Trigonal Na2LiWO3H3 from first principles

This crystal was built from Na3WO3F3 (R3; itself a constructed crystal) by replacing 33.3% of the Na by Li in an ordered pattern, then replacing F by H.

Method
Structure relaxed by r2SCAN in the program VASP. Relaxed separately: the hybrid HSE06 (VASP), PBEsol (VASP) and the machine-learned potential PET-OMAD-S.

Computing times, on virtual CPUs of a shared Intel Xeon server
Method | k-points | One run
r2SCAN (VASP) | 6×6×6 | 4.1 min on 2 CPUs
PBEsol (VASP) | 6×6×6 | 1.9 min on 1 CPU
revTPSS (VASP) | 6×6×6 | 6.7 min on 1 CPU
HSE06 (VASP) | 3×3×3 | 6.9 min on 2 CPUs
DSH (VASP) | 3×3×3 | 5.8 min on 2 CPUs
PET-OMAD-S | n/a | under 1 s on 1 CPU
One run is the wall time to compute the 10-atom cell from scratch, at fixed geometry with those k-points, plus any analysis of its bands, orbitals and charges, which differs between methods. One run of DSH (VASP) leaves out the run for its permittivity. Semilocal runs correct the energies, forces and stresses of HSE06 (VASP) for a coarse k-mesh, and a single run's time leaves them out.

Spin-orbit coupling is left out of the properties listed below, though the crystal holds W. The HSE06 k-mesh is coarse, which can put its gap about 0.05 eV off.

Structure
The crystal is trigonal (R3). Its primitive cell in fractional coordinates:
a, b, c = 5.676, 5.676, 5.676 Å; α, β, γ = 57.52°, 57.52°, 57.52°
O 0.9576 0.1817 0.5668
O 0.1817 0.5668 0.9576
O 0.5668 0.9576 0.1817
H 0.385 0.1442 0.6083
H 0.1442 0.6083 0.385
H 0.6083 0.385 0.1442
Li 0.9687 0.9687 0.9687
Na 0.7804 0.7804 0.7804
Na 0.5128 0.5128 0.5128
W 0.2842 0.2842 0.2842

Stability
At 0 K, PET-OMAD-S finds no imaginary vibration in a supercell of 80 atoms.

Properties
Band gap (eV): r2SCAN gives 3.83, HSE06 gives 4.71, PBEsol gives 3.31
Formation energy (eV/atom): r2SCAN gives −1.345, HSE06 gives −1.230, PBEsol gives −1.238
Volume per atom (Å³): r2SCAN gives 12.19, HSE06 gives 12.46, PBEsol gives 12.26, PET-OMAD-S gives 12.35
Bulk modulus (GPa): PET-OMAD-S gives 36
Harmonic-mean electron mass (m_e): r2SCAN gives 3.332, HSE06 gives 2.633, PBEsol gives 3.211

In r2SCAN the gap is indirect; the valence edge is mainly O p and H s; the conduction edge is mainly W d. The hybrid DSH in the program VASP disagrees on the band gap, giving 6.31 eV.